Relaxed surfaces of MnAu5In (Cm)

Miller indices refer to the conventional cell with roughly a = 9.4 Å, b = 4.0 Å, c = 6.6 Å, beta = 97.6°. A slab's termination, or an adsorbate's site, needn't be the most stable one. Unless it was free, the lattice is the bulk crystal's, which may come from another functional.

A (112) slab (25 Au, 5 In and 5 Mn atoms, net moment 22.5 μB), relaxed in r2SCAN with the first 7 atoms held:
35
Lattice="5.0336 0 0 2.5273 10.0465 0 0 0 24.4615" pbc="T T F"
Au 4.953 2.808 12.123
Au 2.426 1.42 12.165
Au 2.43 4.289 12.164
In 5.029 5.75 12.234
Mn 0.052 -0.001 12.259
Au 2.605 7.23 12.329
Au 5.187 8.639 12.339
In 0.387 0.672 7.136
Au 2.901 7.795 7.073
Au 5.428 9.239 7.135
Au 5.417 6.399 7.165
Au 5.511 3.581 7.338
Mn 2.941 5.014 7.332
Au 2.9 2.13 7.379
Au 3.858 3.871 9.686
Au 1.358 5.268 9.668
Au 3.872 6.753 9.692
In 6.456 8.211 9.702
Mn 1.461 2.459 9.764
Au 4 9.686 9.849
Au 4.076 1.04 9.856
Au 3.518 0.308 14.642
Au 0.987 1.743 14.603
Au 3.525 8.947 14.645
In 3.521 3.22 14.705
Au 6.097 4.71 14.746
Au 3.657 6.125 14.806
Mn 6.131 7.539 14.825
Au 7.058 9.224 17.121
Au 4.587 2.156 17.219
Mn 4.622 4.959 17.178
Au 2.024 6.374 17.217
Au 4.578 7.779 17.177
Au 2.108 3.573 17.281
In 2.017 0.686 17.393
